Relaxed structures from a DFT study of As in place of N at the 180° domain wall on (10-10) in wurtzite AlN

They can include metastable forms and reference structures, such as a clean host or a free molecule. Learned potentials proposed many of the starting structures, and made any amorphous part.

The defect with the wall at one place (Al216AsN215), relaxed in r2SCAN+rVV10:
432
Lattice="14.9181 0 0 0 12.4148 0 -0.0006 1.5534 24.2525" pbc="T T T"
N 2.714 2.243 0.945
Al 4.634 2.243 0.95
N 7.685 2.243 0.942
Al 9.604 2.243 0.948
N 12.656 2.243 0.946
N 2.714 5.347 0.945
N 7.685 5.346 0.942
Al 9.604 5.347 0.949
N 12.655 5.347 0.946
N 2.714 8.449 0.945
N 7.685 8.45 0.942
Al 9.604 8.449 0.949
N 12.655 8.449 0.947
N 2.714 11.554 0.945
Al 4.634 11.554 0.95
N 7.685 11.554 0.942
Al 9.604 11.554 0.948
N 12.656 11.554 0.946
Al 14.575 2.244 0.955
Al 4.634 5.347 0.95
Al 14.574 5.348 0.956
Al 4.634 8.449 0.95
Al 14.575 8.447 0.956
Al 14.575 11.553 0.955
N 0.243 0.691 1.817
Al 2.13 0.691 1.804
N 5.216 0.691 1.815
Al 7.103 0.691 1.803
N 10.187 0.691 1.815
Al 12.073 0.691 1.806
N 0.243 3.795 1.817
Al 2.13 3.795 1.804
N 5.217 3.795 1.815
Al 7.104 3.795 1.803
N 10.186 3.794 1.815
Al 12.073 3.795 1.806
N 0.243 6.897 1.82
Al 2.13 6.898 1.805
N 5.217 6.898 1.815
Al 7.104 6.898 1.803
N 10.186 6.898 1.816
Al 12.073 6.898 1.806
N 0.243 10.001 1.815
Al 2.13 10.002 1.803
N 5.217 10.002 1.814
Al 7.104 10.002 1.803
N 10.187 10.002 1.814
Al 12.073 10.002 1.805
N 2.723 0.692 3.601
Al 4.618 0.691 3.609
N 7.694 0.691 3.602
Al 9.59 0.691 3.609
N 12.666 0.691 3.603
Al 14.562 0.692 3.61
N 2.723 3.794 3.602
Al 4.618 3.794 3.609
N 7.694 3.794 3.602
Al 9.59 3.794 3.61
N 12.666 3.794 3.603
Al 14.562 3.794 3.61
N 2.723 6.897 3.602
Al 4.619 6.898 3.609
N 7.695 6.898 3.602
Al 9.59 6.898 3.61
N 12.666 6.898 3.604
Al 14.562 6.897 3.61
N 2.723 10.003 3.6
Al 4.619 10.002 3.608
N 7.695 10.002 3.601
Al 9.59 10.003 3.609
N 12.666 10.003 3.603
Al 14.562 10.003 3.608
N 0.236 2.243 4.495
Al 2.132 2.243 4.488
N 5.209 2.243 4.496
Al 7.104 2.243 4.489
N 10.18 2.243 4.497
Al 12.076 2.243 4.49
N 0.235 5.345 4.495
Al 2.132 5.346 4.487
N 5.209 5.346 4.495
Al 7.104 5.346 4.488
N 10.18 5.346 4.497
Al 12.076 5.346 4.49
N 0.236 8.45 4.489
Al 2.132 8.45 4.484
N 5.21 8.45 4.493
Al 7.105 8.45 4.487
N 10.18 8.45 4.495
Al 12.075 8.45 4.488
N 0.235 11.555 4.493
Al 2.132 11.555 4.486
N 5.209 11.554 4.495
Al 7.104 11.554 4.488
N 10.18 11.554 4.496
Al 12.076 11.554 4.49
N 2.73 2.243 6.282
Al 4.617 2.243 6.294
N 7.702 2.243 6.284
Al 9.59 2.243 6.296
N 12.674 2.243 6.284
Al 14.561 2.243 6.292
N 2.731 5.345 6.28
Al 4.618 5.346 6.293
N 7.702 5.346 6.283
Al 9.588 5.346 6.295
N 12.674 5.346 6.285
Al 14.561 5.346 6.291
N 2.734 8.45 6.275
Al 4.619 8.45 6.29
N 7.701 8.45 6.281
Al 9.587 8.45 6.292
N 12.673 8.45 6.281
Al 14.56 8.45 6.282
N 2.731 11.556 6.28
Al 4.618 11.555 6.292
N 7.702 11.555 6.282
Al 9.589 11.555 6.294
N 12.674 11.554 6.284
Al 14.561 11.555 6.29
N 0.226 0.692 7.15
Al 2.145 0.691 7.146
Al 7.119 0.691 7.149
Al 2.145 3.795 7.147
Al 7.119 3.795 7.149
N 0.23 6.902 7.137
Al 2.15 6.9 7.138
Al 7.12 6.899 7.147
Al 12.088 6.899 7.148
N 0.23 9.999 7.137
Al 2.149 10.001 7.138
Al 7.12 10.002 7.147
Al 12.088 10.001 7.147
N 5.199 0.691 7.154
N 10.171 0.691 7.156
Al 12.091 0.692 7.152
N 0.226 3.794 7.15
N 5.199 3.795 7.154
N 10.171 3.795 7.157
Al 12.091 3.794 7.152
N 5.199 6.899 7.153
N 10.168 6.899 7.153
N 5.199 10.002 7.153
N 10.168 10.002 7.153
Al 0.32 0.692 9.026
N 2.241 0.69 9.024
Al 5.298 0.691 9.03
N 7.217 0.691 9.027
Al 10.27 0.691 9.034
N 12.189 0.693 9.03
Al 0.32 3.794 9.027
N 2.242 3.797 9.025
Al 5.298 3.795 9.031
N 7.217 3.795 9.027
Al 10.27 3.795 9.034
N 12.189 3.793 9.03
Al 0.323 6.908 9.007
N 2.244 6.903 9.015
Al 5.3 6.901 9.029
N 7.218 6.9 9.025
Al 10.267 6.901 9.031
N 12.184 6.902 9.023
Al 0.324 9.993 9.007
N 2.244 9.998 9.015
Al 5.3 10.001 9.029
N 7.218 10.001 9.025
Al 10.267 10.001 9.031
N 12.184 9.999 9.023
Al 2.821 2.243 9.884
N 4.709 2.243 9.894
Al 7.801 2.243 9.887
N 9.688 2.243 9.9
Al 12.771 2.243 9.899
N 14.661 2.243 9.899
N 4.715 5.349 9.895
Al 7.798 5.349 9.887
N 9.684 5.349 9.896
Al 2.83 5.353 9.874
Al 12.765 5.351 9.885
N 14.653 5.363 9.861
Al 2.828 8.451 9.882
N 4.715 8.451 9.899
Al 7.798 8.451 9.89
N 9.684 8.451 9.902
Al 12.767 8.451 9.887
N 14.657 8.451 9.886
Al 2.83 11.549 9.874
N 14.653 11.538 9.861
N 4.715 11.552 9.895
Al 7.798 11.553 9.887
N 9.684 11.552 9.896
Al 12.765 11.55 9.885
Al 0.342 5.385 11.632
Al 0.342 11.517 11.632
Al 0.341 2.243 11.7
N 2.243 2.243 11.692
Al 5.319 2.243 11.682
N 7.202 2.243 11.68
Al 10.275 2.243 11.698
N 12.178 2.243 11.701
N 2.241 5.358 11.671
Al 5.317 5.356 11.688
N 7.204 5.356 11.684
Al 10.278 5.35 11.691
N 12.172 5.353 11.682
Al 0.34 8.451 11.676
N 2.236 8.451 11.68
Al 5.314 8.451 11.693
N 7.206 8.451 11.687
Al 10.284 8.451 11.696
N 12.178 8.451 11.686
N 2.241 11.544 11.671
Al 5.317 11.546 11.688
N 7.204 11.545 11.684
N 12.172 11.548 11.682
Al 10.278 11.551 11.691
N 14.666 3.853 12.507
N 14.666 13.048 12.507
Al 2.86 3.805 12.553
N 4.746 3.798 12.573
Al 7.768 3.797 12.574
N 9.657 3.799 12.565
Al 12.758 3.805 12.591
Al 2.826 6.904 12.578
N 4.722 6.901 12.586
Al 7.794 6.902 12.584
N 9.69 6.9 12.588
Al 12.761 6.9 12.583
N 14.669 6.909 12.574
Al 2.826 9.998 12.578
N 4.722 10 12.586
Al 7.794 10 12.584
N 9.69 10.001 12.588
Al 12.761 10.001 12.583
N 14.669 9.992 12.574
Al 2.86 13.096 12.553
N 4.746 13.104 12.573
Al 7.768 13.104 12.574
N 9.657 13.102 12.565
Al 12.758 13.096 12.591
Al 0.453 4.052 14.228
Al 0.453 12.849 14.228
N 12.066 3.849 14.349
N 2.316 3.854 14.344
N 2.316 13.048 14.344
N 12.066 13.053 14.349
Al 5.294 3.792 14.384
N 7.202 3.795 14.382
Al 10.199 3.839 14.357
Al 0.34 6.949 14.372
N 2.241 6.91 14.375
Al 5.315 6.907 14.378
N 7.205 6.907 14.376
Al 10.275 6.903 14.383
N 12.171 6.904 14.377
Al 0.34 9.953 14.372
N 2.241 9.992 14.375
Al 5.315 9.995 14.378
N 7.205 9.995 14.376
Al 10.275 9.999 14.383
N 12.171 9.998 14.377
Al 5.294 13.11 14.384
N 7.202 13.107 14.382
Al 10.199 13.063 14.357
Al 2.759 2.244 15.28
N 4.693 2.243 15.281
Al 7.785 2.244 15.28
N 9.706 2.243 15.281
Al 12.353 2.244 15.28
As 14.619 2.244 15.287
Al 12.759 5.345 15.267
Al 2.861 5.375 15.285
N 4.747 5.36 15.287
Al 7.769 5.358 15.284
N 9.657 5.368 15.29
N 14.665 5.433 15.268
Al 2.83 8.451 15.281
N 4.724 8.451 15.283
Al 7.796 8.451 15.28
N 9.691 8.451 15.283
Al 12.76 8.451 15.277
N 14.657 8.451 15.286
Al 2.862 11.527 15.285
N 4.747 11.542 15.287
Al 7.769 11.544 15.284
N 9.657 11.534 15.29
N 14.665 11.468 15.268
Al 12.759 11.557 15.267
N 2.316 2.244 17.146
Al 5.293 2.244 17.073
N 7.203 2.244 17.074
Al 10.199 2.244 17.127
N 12.067 2.244 17.139
Al 0.337 5.339 17.072
N 2.243 5.344 17.072
Al 10.273 5.347 17.074
N 12.18 5.338 17.068
Al 5.316 5.36 17.082
N 7.202 5.357 17.079
Al 0.33 8.451 17.077
N 2.231 8.451 17.071
Al 5.31 8.451 17.077
N 7.207 8.451 17.074
Al 10.285 8.451 17.075
N 12.183 8.451 17.074
Al 5.316 11.543 17.082
N 7.202 11.545 17.079
Al 0.337 11.563 17.072
N 2.243 11.558 17.072
Al 10.273 11.555 17.074
N 12.18 11.564 17.068
Al 0.453 2.244 17.386
Al 2.862 3.818 17.998
N 4.747 3.808 17.983
Al 7.77 3.805 17.979
N 9.658 3.815 17.987
Al 12.761 3.786 17.979
Al 2.818 6.902 17.973
N 4.716 6.904 17.976
Al 7.8 6.903 17.973
N 9.697 6.902 17.973
Al 12.771 6.894 17.967
N 14.67 6.896 17.974
Al 2.818 10 17.973
N 4.716 9.998 17.976
Al 7.8 9.999 17.973
N 9.697 10 17.973
Al 12.771 10.008 17.967
N 14.67 10.006 17.974
Al 2.862 13.084 17.998
N 4.747 13.094 17.983
Al 7.77 13.097 17.979
N 9.658 13.087 17.987
Al 12.761 13.116 17.979
N 14.666 3.834 18.068
N 14.667 13.068 18.069
Al 0.338 3.826 19.837
N 2.241 3.803 19.785
Al 5.313 3.799 19.78
N 7.205 3.797 19.776
Al 10.275 3.8 19.773
N 12.173 3.799 19.777
Al 0.332 6.901 19.771
N 2.233 6.899 19.767
Al 5.308 6.902 19.768
N 7.207 6.901 19.764
Al 10.283 6.9 19.766
N 12.181 6.899 19.762
Al 0.332 10.001 19.771
N 2.233 10.003 19.767
Al 5.309 10 19.768
N 7.207 10.002 19.764
Al 10.283 10.002 19.766
N 12.181 10.004 19.762
Al 0.338 13.076 19.837
N 2.241 13.099 19.785
Al 5.313 13.104 19.78
N 7.205 13.106 19.776
Al 10.275 13.102 19.773
N 12.173 13.103 19.777
Al 2.83 2.244 20.667
N 4.722 2.244 20.666
Al 7.799 2.244 20.66
N 9.691 2.244 20.663
Al 12.767 2.244 20.662
N 14.67 2.244 20.686
Al 2.83 5.356 20.669
N 4.723 5.353 20.667
Al 7.8 5.351 20.659
N 9.693 5.353 20.666
Al 12.767 5.351 20.663
N 14.662 5.37 20.699
Al 2.825 8.451 20.657
N 4.72 8.451 20.663
Al 7.801 8.451 20.655
N 9.695 8.451 20.661
Al 12.772 8.451 20.654
N 14.666 8.451 20.665
Al 2.83 11.546 20.669
N 4.723 11.55 20.667
N 9.693 11.55 20.666
N 14.662 11.532 20.699
Al 7.8 11.552 20.659
Al 12.767 11.551 20.664
N 7.201 8.451 22.448
N 12.173 8.451 22.449
Al 0.341 2.244 22.482
N 2.228 2.244 22.459
Al 5.314 2.244 22.464
N 7.2 2.244 22.453
Al 10.284 2.244 22.462
N 12.172 2.244 22.457
N 7.201 5.349 22.452
Al 10.284 5.349 22.463
Al 0.34 5.358 22.484
N 2.228 5.351 22.459
Al 5.314 5.35 22.464
N 12.17 5.35 22.457
Al 0.338 8.451 22.464
N 2.227 8.451 22.451
Al 5.313 8.451 22.461
Al 10.285 8.451 22.459
Al 0.34 11.545 22.484
N 2.228 11.552 22.46
Al 5.314 11.553 22.464
N 7.201 11.554 22.452
Al 10.284 11.553 22.463
N 12.17 11.553 22.457
Al 2.813 3.797 23.322
N 4.732 3.797 23.325
Al 7.784 3.796 23.318
N 9.702 3.796 23.323
Al 12.755 3.797 23.322
N 14.676 3.799 23.333
Al 2.813 6.903 23.322
N 4.732 6.901 23.326
Al 7.784 6.901 23.318
N 9.703 6.901 23.324
Al 12.755 6.902 23.321
N 14.675 6.907 23.336
Al 2.813 10 23.322
N 4.732 10.001 23.326
Al 7.784 10.002 23.318
N 9.703 10.001 23.324
Al 12.755 10.001 23.321
N 14.675 9.996 23.336
Al 2.813 13.105 23.322
N 4.732 13.106 23.324
Al 7.784 13.106 23.318
N 9.702 13.107 23.323
Al 12.755 13.106 23.321
N 14.676 13.104 23.333

The defect with the wall at one place (Al216AsN215), relaxed in r2SCAN+rVV10:
432
Lattice="14.9181 0 0 0 12.4148 0 -0.0006 1.5534 24.2525" pbc="T T T"
N 2.726 2.246 0.932
Al 4.643 2.245 0.94
N 7.692 2.244 0.933
Al 9.61 2.244 0.938
N 12.665 2.247 0.924
Al 14.586 2.252 0.916
N 2.726 5.343 0.932
Al 4.643 5.344 0.94
N 7.692 5.345 0.933
Al 9.61 5.344 0.938
N 12.665 5.342 0.923
Al 14.586 5.337 0.916
Al 4.64 8.45 0.943
N 7.693 8.45 0.935
Al 9.612 8.45 0.939
N 12.668 8.448 0.933
N 2.721 8.452 0.939
Al 14.59 8.45 0.935
N 2.721 11.552 0.939
Al 4.64 11.554 0.943
N 7.693 11.554 0.936
Al 9.612 11.554 0.939
N 12.668 11.555 0.933
Al 14.59 11.553 0.935
N 0.257 0.707 1.769
Al 2.145 0.695 1.794
N 5.226 0.693 1.805
Al 7.111 0.693 1.796
N 10.194 0.693 1.803
Al 12.08 0.696 1.783
N 0.253 3.795 1.794
Al 2.143 3.795 1.796
N 5.226 3.794 1.811
Al 7.112 3.795 1.799
N 10.195 3.795 1.808
Al 12.082 3.795 1.79
N 0.257 6.882 1.769
Al 2.145 6.894 1.793
N 5.226 6.896 1.805
Al 7.111 6.896 1.796
N 10.194 6.896 1.803
Al 12.08 6.893 1.783
N 0.249 10.002 1.808
Al 2.138 10.002 1.808
N 5.222 10.002 1.809
Al 7.108 10.002 1.796
N 10.2 10.002 1.803
Al 12.089 10.002 1.793
Al 14.567 0.729 3.541
Al 14.567 6.861 3.541
N 2.738 0.697 3.59
Al 4.632 0.694 3.599
N 7.705 0.7 3.593
Al 9.593 0.7 3.596
N 12.669 0.702 3.58
N 2.731 3.795 3.594
Al 4.626 3.795 3.605
N 7.703 3.795 3.596
Al 9.596 3.795 3.601
N 12.674 3.795 3.588
Al 14.569 3.795 3.584
N 2.738 6.892 3.59
Al 4.632 6.895 3.599
N 7.705 6.889 3.593
Al 9.593 6.889 3.596
N 12.669 6.888 3.58
N 2.731 10.002 3.61
Al 4.635 10.002 3.607
N 7.708 10.002 3.588
Al 9.591 10.002 3.591
N 12.666 10.002 3.6
Al 14.569 10.002 3.609
N 0.244 8.392 4.415
N 0.244 11.612 4.415
Al 2.149 2.244 4.492
N 5.22 2.244 4.497
Al 7.116 2.246 4.493
N 10.188 2.245 4.495
Al 12.084 2.248 4.487
N 0.241 2.253 4.483
N 0.241 5.336 4.483
Al 2.149 5.345 4.492
N 5.22 5.345 4.497
Al 7.116 5.343 4.493
N 10.188 5.344 4.495
Al 12.084 5.342 4.487
Al 2.152 8.44 4.499
N 5.253 8.446 4.474
Al 7.142 8.448 4.483
N 10.163 8.448 4.481
Al 12.05 8.44 4.462
Al 2.152 11.564 4.499
N 5.253 11.558 4.474
Al 7.142 11.556 4.483
N 10.163 11.556 4.481
Al 12.05 11.564 4.461
Al 14.457 8.193 6.136
Al 14.457 11.811 6.137
N 2.739 2.248 6.286
Al 4.635 2.247 6.292
N 7.705 2.251 6.285
Al 9.594 2.251 6.287
N 12.669 2.254 6.283
Al 14.569 2.293 6.281
N 2.739 5.342 6.286
Al 4.635 5.343 6.292
N 7.705 5.339 6.285
Al 9.594 5.339 6.287
N 12.669 5.336 6.283
Al 14.569 5.297 6.281
N 2.843 8.396 6.258
Al 4.711 8.406 6.266
N 12.594 8.392 6.253
N 7.707 8.451 6.291
Al 9.616 8.454 6.293
N 2.843 11.608 6.258
Al 4.711 11.598 6.266
N 7.707 11.553 6.291
Al 9.616 11.551 6.293
N 12.594 11.612 6.253
Al 2.15 0.689 7.176
N 5.252 0.712 7.198
Al 7.14 0.702 7.193
N 10.163 0.704 7.195
Al 12.048 0.719 7.194
N 0.244 0.777 7.176
N 0.253 3.795 7.194
Al 2.15 3.795 7.186
N 5.218 3.795 7.192
Al 7.113 3.795 7.189
N 10.186 3.795 7.191
Al 12.079 3.795 7.189
N 0.244 6.812 7.176
Al 2.15 6.901 7.176
N 5.252 6.878 7.199
Al 7.14 6.888 7.193
N 10.163 6.886 7.195
Al 12.048 6.87 7.194
As 0.291 10.002 7.196
Al 2.557 10.002 7.189
N 5.204 10.002 7.19
Al 7.125 10.002 7.189
N 10.217 10.002 7.19
Al 12.15 10.002 7.189
N 2.729 0.682 8.977
Al 4.636 0.691 8.983
N 7.708 0.701 8.988
Al 9.593 0.704 8.991
N 12.666 0.688 8.98
Al 14.572 0.683 8.98
N 2.727 3.795 8.982
Al 4.625 3.795 8.983
N 7.702 3.795 8.982
Al 9.6 3.795 8.986
N 12.678 3.795 8.979
Al 14.579 3.795 8.986
N 2.729 6.908 8.977
Al 4.636 6.899 8.983
N 7.708 6.889 8.988
Al 9.594 6.886 8.991
N 12.666 6.902 8.98
Al 14.572 6.907 8.98
N 2.842 10.002 9.048
Al 4.71 10.002 9.036
N 7.707 10.002 8.983
Al 9.616 10.002 8.981
N 12.594 10.002 9.055
Al 14.457 10.002 9.295
N 0.24 2.24 9.883
Al 2.138 2.238 9.876
N 5.213 2.246 9.882
Al 7.109 2.247 9.881
N 10.194 2.248 9.885
Al 12.092 2.246 9.882
N 0.24 5.349 9.883
N 5.213 5.344 9.882
Al 7.109 5.343 9.881
N 10.194 5.342 9.885
Al 12.092 5.344 9.882
Al 2.138 5.352 9.876
N 5.251 8.431 9.896
Al 7.139 8.441 9.888
N 10.163 8.438 9.891
Al 12.048 8.428 9.906
Al 2.149 8.46 9.888
Al 2.149 11.545 9.888
N 5.251 11.574 9.896
Al 7.139 11.564 9.888
N 10.162 11.567 9.891
Al 12.048 11.576 9.906
N 0.243 8.412 9.977
N 0.243 11.593 9.977
N 2.728 2.243 11.671
Al 4.627 2.244 11.675
N 7.702 2.245 11.673
Al 9.601 2.246 11.677
N 12.677 2.243 11.676
Al 14.578 2.245 11.679
N 2.728 5.348 11.671
Al 4.627 5.346 11.675
N 7.702 5.346 11.673
Al 9.601 5.344 11.677
N 12.677 5.347 11.676
Al 14.578 5.345 11.679
N 2.736 8.447 11.686
Al 4.634 8.446 11.682
N 7.705 8.449 11.685
Al 9.596 8.448 11.688
N 12.669 8.443 11.694
Al 14.571 8.42 11.746
N 2.736 11.558 11.686
Al 4.634 11.559 11.681
N 7.705 11.556 11.685
Al 9.596 11.557 11.688
N 12.669 11.562 11.694
Al 14.571 11.585 11.746
N 0.243 3.795 12.574
Al 2.138 3.795 12.562
N 5.214 3.795 12.57
Al 7.109 3.795 12.564
N 10.189 3.795 12.572
Al 12.085 3.795 12.566
N 0.247 6.876 12.607
Al 2.142 6.895 12.572
N 5.216 6.894 12.575
Al 7.11 6.896 12.567
N 10.186 6.894 12.576
Al 12.079 6.89 12.577
N 0.24 10.003 12.595
Al 2.142 10.003 12.571
N 5.218 10.003 12.572
Al 7.111 10.003 12.569
N 10.187 10.003 12.575
Al 12.08 10.003 12.575
N 0.247 13.129 12.607
Al 2.142 13.11 12.572
N 5.216 13.111 12.575
Al 7.11 13.11 12.567
N 10.186 13.111 12.576
Al 12.079 13.115 12.577
N 2.736 3.795 14.358
Al 4.624 3.795 14.368
N 7.709 3.795 14.357
Al 9.596 3.795 14.369
N 12.682 3.795 14.36
Al 14.571 3.795 14.372
N 2.739 6.897 14.366
Al 4.625 6.897 14.372
N 7.708 6.897 14.361
Al 9.595 6.897 14.373
N 12.681 6.896 14.368
Al 14.569 6.889 14.393
N 2.737 10.003 14.365
Al 4.625 10.003 14.37
N 7.709 10.003 14.362
Al 9.596 10.003 14.373
N 12.681 10.003 14.368
Al 14.569 10.003 14.39
N 2.739 13.109 14.366
Al 4.625 13.108 14.372
N 7.708 13.108 14.36
Al 9.595 13.109 14.373
N 12.681 13.11 14.368
Al 14.569 13.117 14.393
Al 2.154 2.246 15.23
N 5.207 2.245 15.233
Al 7.125 2.245 15.226
N 10.177 2.245 15.234
Al 12.096 2.247 15.23
N 0.234 2.251 15.245
N 0.234 5.34 15.245
Al 2.154 5.345 15.23
N 5.207 5.345 15.233
Al 7.125 5.346 15.226
N 10.177 5.345 15.234
Al 12.096 5.344 15.23
N 0.233 8.448 15.242
Al 2.154 8.449 15.23
N 10.177 8.45 15.233
Al 12.096 8.449 15.23
N 5.207 8.451 15.232
Al 7.125 8.45 15.226
N 0.233 11.558 15.242
Al 2.155 11.556 15.23
N 5.207 11.555 15.232
Al 7.125 11.555 15.226
N 10.177 11.556 15.233
Al 12.096 11.556 15.23
Al 0.335 2.246 17.117
N 2.255 2.244 17.108
Al 5.305 2.244 17.11
N 7.225 2.244 17.103
Al 10.276 2.244 17.111
N 12.196 2.244 17.106
Al 0.335 5.345 17.117
N 2.255 5.346 17.108
Al 5.305 5.347 17.11
N 7.225 5.347 17.104
Al 10.276 5.347 17.111
N 12.196 5.346 17.106
Al 0.335 8.451 17.116
N 2.254 8.451 17.107
Al 5.305 8.451 17.109
N 7.225 8.451 17.103
Al 10.276 8.451 17.111
N 12.196 8.451 17.106
Al 0.335 11.556 17.116
N 2.254 11.555 17.108
Al 5.305 11.555 17.109
N 7.225 11.555 17.104
Al 10.276 11.555 17.111
N 12.196 11.555 17.106
Al 2.837 3.795 17.968
N 4.723 3.795 17.977
Al 7.806 3.795 17.965
N 9.693 3.795 17.977
Al 12.78 3.795 17.966
N 14.666 3.795 17.981
Al 2.837 6.899 17.966
N 4.723 6.899 17.976
Al 7.806 6.899 17.964
N 9.693 6.899 17.975
Al 12.779 6.899 17.964
N 14.667 6.899 17.977
Al 2.836 10.003 17.967
N 4.723 10.003 17.976
Al 7.806 10.003 17.964
N 9.693 10.003 17.976
Al 12.779 10.003 17.965
N 14.667 10.003 17.978
Al 2.837 13.107 17.967
N 4.723 13.107 17.976
Al 7.806 13.107 17.965
N 9.693 13.107 17.976
Al 12.779 13.107 17.965
N 14.667 13.108 17.978
Al 0.347 3.794 19.771
N 2.243 3.795 19.765
Al 5.32 3.795 19.771
N 7.215 3.795 19.763
Al 10.291 3.795 19.77
N 12.187 3.795 19.763
Al 0.347 6.9 19.769
N 2.243 6.9 19.764
Al 5.32 6.9 19.77
N 7.215 6.9 19.762
Al 10.291 6.9 19.769
N 12.187 6.9 19.761
Al 0.347 10.004 19.771
N 2.243 10.004 19.764
Al 5.32 10.003 19.77
N 7.215 10.004 19.763
Al 10.291 10.003 19.77
N 12.187 10.004 19.762
Al 0.347 13.107 19.771
N 2.243 13.107 19.765
Al 5.32 13.106 19.771
N 7.215 13.107 19.763
Al 10.291 13.107 19.77
N 12.187 13.106 19.763
Al 7.805 2.244 20.65
Al 12.778 2.243 20.648
Al 2.835 5.348 20.649
Al 7.805 5.348 20.648
Al 12.777 5.348 20.645
N 14.673 5.348 20.65
Al 7.805 8.452 20.649
Al 12.778 8.452 20.647
Al 12.778 11.555 20.649
Al 2.834 2.243 20.652
N 4.729 2.243 20.658
N 9.7 2.244 20.657
N 14.674 2.243 20.656
N 4.73 5.348 20.656
N 9.7 5.348 20.654
Al 2.834 8.452 20.651
N 4.729 8.452 20.657
N 9.7 8.451 20.656
N 14.674 8.452 20.654
Al 2.834 11.555 20.651
N 4.729 11.555 20.658
Al 7.805 11.555 20.65
N 9.701 11.555 20.657
N 14.674 11.555 20.656
N 2.236 2.244 22.446
N 7.208 2.243 22.444
N 12.178 2.242 22.442
Al 0.35 5.348 22.443
N 2.236 5.348 22.442
N 7.209 5.348 22.442
N 12.176 5.348 22.436
N 2.236 8.452 22.445
N 7.208 8.452 22.444
N 12.178 8.453 22.441
N 2.236 11.555 22.445
N 7.207 11.555 22.445
N 12.18 11.555 22.443
Al 0.349 2.243 22.452
Al 5.321 2.243 22.456
Al 10.292 2.243 22.454
Al 5.322 5.348 22.453
Al 10.29 5.348 22.452
Al 0.348 8.452 22.451
Al 5.321 8.452 22.456
Al 10.292 8.452 22.453
Al 0.349 11.555 22.453
Al 5.32 11.555 22.457
Al 10.293 11.555 22.455
Al 2.822 3.797 23.309
N 4.741 3.797 23.314
Al 7.79 3.796 23.309
N 9.71 3.796 23.314
Al 12.76 3.797 23.299
N 14.679 3.8 23.298
Al 2.822 6.899 23.309
N 4.741 6.899 23.314
Al 7.79 6.899 23.309
N 9.71 6.899 23.314
Al 12.76 6.898 23.299
N 14.679 6.896 23.298
Al 2.818 10.004 23.313
N 4.738 10.003 23.318
Al 7.79 10.003 23.31
N 9.71 10.003 23.315
Al 12.765 10.003 23.307
N 14.683 10.004 23.311
Al 2.818 13.106 23.313
N 4.738 13.107 23.318
Al 7.79 13.107 23.311
N 9.71 13.107 23.315
Al 12.765 13.107 23.308
N 14.683 13.106 23.311
